Relaxed surfaces of PdRuO4 (Cmmm)

Miller indices refer to the conventional cell with roughly a = 6.4 Å, b = 6.3 Å, c = 3.1 Å. A slab's termination, or an adsorbate's site, needn't be the most stable one. Unless it was free, the lattice is the bulk crystal's, which may come from another functional.

A (100) slab (32 O, 8 Pd and 8 Ru atoms), relaxed in r2SCAN:
48
Lattice="6.22 0 0 0 6.4165 0 0 0 26.4221" pbc="T T F"
O 0 0 7.202
O 3.11 0 7.202
O 1.555 1.954 8.188
O 4.665 1.954 8.188
O 1.555 4.463 8.188
O 4.665 4.463 8.188
Ru 1.555 0 8.295
Ru 4.665 0 8.295
Pd 0 3.208 8.384
Pd 3.11 3.208 8.384
O 0 0 9.563
O 3.11 0 9.563
O 0 3.208 10.498
O 3.11 3.208 10.498
Pd 0 0 11.567
Pd 3.11 0 11.567
O 1.555 1.272 11.565
O 4.665 1.272 11.565
O 1.555 5.144 11.565
O 4.665 5.144 11.565
Ru 1.555 3.208 11.662
Ru 4.665 3.208 11.662
O 0 3.208 12.883
O 3.11 3.208 12.883
O 0 0 13.539
O 3.11 0 13.539
Ru 1.555 0 14.76
Ru 4.665 0 14.76
O 1.555 1.936 14.857
O 4.665 1.936 14.857
Pd 0 3.208 14.855
Pd 3.11 3.208 14.855
O 1.555 4.48 14.857
O 4.665 4.48 14.857
O 0 0 15.924
O 3.11 0 15.924
O 0 3.208 16.859
O 3.11 3.208 16.859
Pd 0 0 18.038
Pd 3.11 0 18.038
Ru 1.555 3.208 18.127
Ru 4.665 3.208 18.127
O 1.555 1.255 18.234
O 4.665 1.255 18.234
O 1.555 5.162 18.234
O 4.665 5.162 18.234
O 0 3.208 19.22
O 3.11 3.208 19.22

A (131) slab (56 O, 14 Pd and 14 Ru atoms), relaxed in r2SCAN:
84
Lattice="5.4951 0 0 -1.568 13.6733 0 0 0 27.6981" pbc="T T F"
O 4.048 4.65 7.381
O 0.516 11.487 7.381
O 2.767 0.319 8.161
O -0.766 7.156 8.161
Ru 4.575 5.446 8.772
Ru 1.044 12.282 8.772
Pd 3.594 1.943 8.883
Pd 0.062 8.78 8.882
O 1.952 3.176 8.952
O 3.915 10.013 8.952
O 4.759 3.433 9.458
O 1.228 10.27 9.458
O 0.755 5.36 9.664
O 2.719 12.197 9.664
O 3.479 5.738 10.218
O -0.052 12.575 10.218
Pd 5.378 0.08 10.35
Ru 0.937 3.382 10.371
Pd 1.847 6.917 10.35
Ru 2.9 10.218 10.371
O 3.724 1.05 10.594
O 0.192 7.887 10.594
O 1.052 1.554 10.997
O 3.016 8.39 10.997
O 2.561 3.371 11.562
O -0.97 10.207 11.562
O -0.047 3.881 11.976
O 1.917 10.718 11.975
Pd 3.691 4.917 12.143
Pd 0.159 11.754 12.143
Ru 2.688 1.509 12.17
Ru -0.844 8.346 12.169
O 2.009 5.968 12.416
O 3.973 12.804 12.416
O -0.664 6.455 12.708
O 1.299 13.292 12.708
O 4.382 1.456 13.191
O 0.85 8.293 13.191
O 1.669 1.911 13.711
O 3.632 8.748 13.711
Pd -0.011 2.996 13.849
Ru 0.97 6.415 13.849
Pd 1.952 9.833 13.849
Ru 2.934 13.251 13.849
O 3.804 4.081 13.987
O 0.272 10.918 13.987
O 1.091 4.536 14.508
O 3.054 11.373 14.507
O 2.605 6.374 14.99
O -0.926 13.211 14.99
O 3.463 0.025 15.282
O -0.068 6.861 15.282
Ru 2.785 4.483 15.529
Ru -0.747 11.32 15.529
Pd 1.782 1.075 15.555
Pd 3.745 7.912 15.555
O 0.024 2.111 15.723
O 1.988 8.948 15.722
O 2.911 2.622 16.137
O -0.62 9.458 16.136
O 4.42 4.439 16.701
O 0.889 11.275 16.701
O 1.749 4.942 17.104
O 3.712 11.779 17.104
Ru 4.536 2.611 17.327
Pd 0.094 5.913 17.348
Ru 1.004 9.447 17.327
Pd 2.058 12.749 17.348
O 1.993 0.254 17.48
O 3.957 7.091 17.48
O 4.717 0.632 18.035
O 1.186 7.469 18.035
O 0.713 2.56 18.24
O 2.677 9.396 18.24
O 3.521 2.816 18.746
O -0.011 9.653 18.746
Pd 1.879 4.049 18.816
Pd 3.842 10.886 18.816
Ru 0.897 0.547 18.926
Ru 2.861 7.383 18.926
O 2.707 5.673 19.537
O -0.826 12.51 19.537
O 1.425 1.342 20.317
O 3.388 8.179 20.317

A (201) slab (48 O, 12 Pd and 12 Ru atoms), relaxed in r2SCAN:
72
Lattice="5.4951 0 0 1.9974 10.4187 0 0 0 27.7985" pbc="T T F"
O 2.52 0.972 7.058
Pd 0.697 0.793 7.792
O 1.13 2.775 8.033
O 5.891 5.729 8.041
O 5.026 8.31 8.167
O 2.221 8.654 8.228
O 3.903 3.562 8.254
Ru 2.977 2.09 8.4
Ru 6.49 7.308 8.49
O 4.477 0.828 8.709
O 2.833 6.135 8.77
Pd 5.6 3.931 9.301
Pd 3.787 9.129 9.419
O 2.809 1.719 10.25
O 6.644 7.031 10.342
O 1.74 4.287 10.472
Ru 2.88 5.895 10.535
Ru 4.553 0.692 10.632
O 5.412 9.566 10.608
O 5.46 2.3 10.757
O 4.468 4.874 10.78
O 3.799 7.522 10.841
O 2.626 10.022 10.842
Pd 1.749 2.695 11.696
Pd 5.519 7.913 11.758
O 4.647 0.471 12.595
O 2.889 5.653 12.58
O 3.53 3.011 12.657
O 1.766 8.226 12.724
Ru 4.529 4.656 12.816
Ru 2.787 9.871 12.823
O 1.831 1.083 12.905
O 5.589 6.281 12.934
O 0.696 3.612 13.126
O 4.423 8.81 13.127
Pd 3.536 1.442 13.931
Pd 1.807 6.628 13.949
O 4.648 4.458 14.754
O 2.919 9.678 14.754
O 5.249 1.789 14.946
O 3.512 6.987 14.975
Ru 0.814 3.413 15.063
Ru 4.555 8.618 15.057
O 1.814 5.059 15.223
O 5.575 10.263 15.157
O 2.454 2.417 15.3
O 6.192 7.599 15.286
Pd 5.32 0.157 16.123
Pd 3.595 5.375 16.184
O 1.545 0.548 17.039
O 4.716 8.467 17.039
O 0.876 3.196 17.1
O 5.378 5.77 17.122
Ru 6.286 7.378 17.248
Ru 2.463 2.175 17.345
O 1.93 8.923 17.273
O 3.603 3.782 17.408
O 4.195 1.04 17.538
O 2.535 6.35 17.63
Pd 3.555 9.359 18.462
Pd 5.238 4.138 18.578
O 2.511 1.937 19.11
O 6.361 7.24 19.172
Ru 4.351 0.763 19.39
Ru 2.366 5.979 19.48
O 1.44 4.506 19.626
O 5.121 9.837 19.652
O 2.317 10.18 19.714
O 4.947 2.343 19.839
O 4.212 5.292 19.847
Pd 4.645 7.274 20.088
O 2.823 7.095 20.822

A (111) slab (40 O, 10 Pd and 10 Ru atoms), relaxed in r2SCAN:
60
Lattice="5.4951 0 0 0.0226 9.0606 0 0 0 26.2754" pbc="T T F"
O 1.658 1.054 7.261
O 4.365 1.468 7.318
O 1.67 5.584 7.261
O 4.376 5.998 7.318
Pd 0.07 0.083 7.997
Pd 0.081 4.613 7.997
Ru 2.85 2.112 8.057
Ru 2.861 6.643 8.057
O 3.842 3.688 8.699
O 3.853 8.219 8.699
O 1.199 3.127 8.797
O 1.211 7.657 8.797
O 2.676 1.489 9.844
O 2.687 6.02 9.844
O 0.019 0.822 9.976
O 0.03 5.352 9.976
Ru 0.98 2.289 10.555
Pd 3.771 4.512 10.573
Ru 0.992 6.819 10.555
Pd 3.782 9.042 10.573
O 4.869 3.067 11.346
O 2.055 3.719 11.305
O 4.88 7.597 11.346
O 2.066 8.249 11.305
O 3.699 0.792 12.43
O 0.89 1.518 12.401
O 3.71 5.323 12.43
O 0.901 6.048 12.401
Pd 1.975 0.009 13.138
Ru 4.728 2.274 13.138
Pd 1.986 4.539 13.138
Ru 4.739 6.804 13.138
O 0.262 3.756 13.845
O 0.273 8.286 13.845
O 3.071 3.03 13.875
O 3.083 7.56 13.875
O 4.587 1.481 14.929
O 4.598 6.012 14.929
O 1.906 0.829 14.97
O 1.917 5.36 14.97
Pd 0.19 0.036 15.702
Ru 2.981 2.259 15.72
Pd 0.201 4.566 15.702
Ru 2.992 6.789 15.72
O 3.942 3.726 16.3
O 3.953 8.257 16.3
O 1.285 3.059 16.431
O 1.296 7.589 16.431
O 2.761 1.421 17.478
O 2.773 5.952 17.478
O 0.119 0.859 17.577
O 0.131 5.39 17.577
Ru 1.111 2.435 18.218
Ru 1.122 6.966 18.218
Pd 3.891 4.465 18.278
Pd 3.903 8.995 18.278
O 5.091 3.08 18.957
O 2.303 3.494 19.015
O 5.102 7.61 18.957
O 2.314 8.024 19.015
